Relaxed crystal structures

LiNiPt2O6 (C2/m), relaxed in r2SCAN:
{"group": "C2/m", "cell": {"a": 5.312, "b": 8.998, "c": 5.178, "beta": 111.8}, "sites": [["Li", "2a", 0, 0, 0], ["Ni", "2d", 0, 0.5, 0.5], ["Pt", "4h", 0, 0.1674, 0.5], ["O", "4i", 0.2233, 0, 0.7181], ["O", "8j", 0.2377, 0.3446, 0.6983]]}

Ni6CuZn3 (P21/m), relaxed in r2SCAN:
{"group": "P2_1/m", "cell": {"a": 6.706, "b": 4.085, "c": 8.835, "beta": 111.91}, "sites": [["Ni", "2e", 0.0059, 0.25, 0.1761], ["Ni", "2e", 0.0085, 0.25, 0.6706], ["Ni", "2e", 0.2071, 0.25, 0.9665], ["Ni", "2e", 0.4029, 0.25, 0.7719], ["Ni", "2e", 0.6107, 0.25, 0.5729], ["Ni", "2e", 0.8089, 0.25, 0.3684], ["Cu", "2e", 0.6062, 0.25, 0.0698], ["Zn", "2e", 0.2063, 0.25, 0.4754], ["Zn", "2e", 0.4148, 0.25, 0.2726], ["Zn", "2e", 0.8156, 0.25, 0.8766]]}

Sc2NiIr5B2 (P4/mbm), relaxed in r2SCAN:
{"group": "P4/mbm", "cell": {"a": 9.354, "c": 2.988}, "sites": [["Sc", "4g", 0.1766, 0.6766, 0], ["Ni", "2a", 0, 0, 0], ["Ir", "2c", 0, 0.5, 0.5], ["Ir", "8j", 0.0693, 0.2147, 0.5], ["B", "4g", 0.3734, 0.8734, 0]]}

NaNiPt2O6 (C2/m), relaxed in r2SCAN:
{"group": "C2/m", "cell": {"a": 5.311, "b": 9.017, "c": 5.847, "beta": 109.14}, "sites": [["Na", "2a", 0, 0, 0], ["Ni", "2d", 0, 0.5, 0.5], ["Pt", "4h", 0, 0.1669, 0.5], ["O", "4i", 0.2182, 0, 0.6877], ["O", "8j", 0.2272, 0.3429, 0.6723]]}
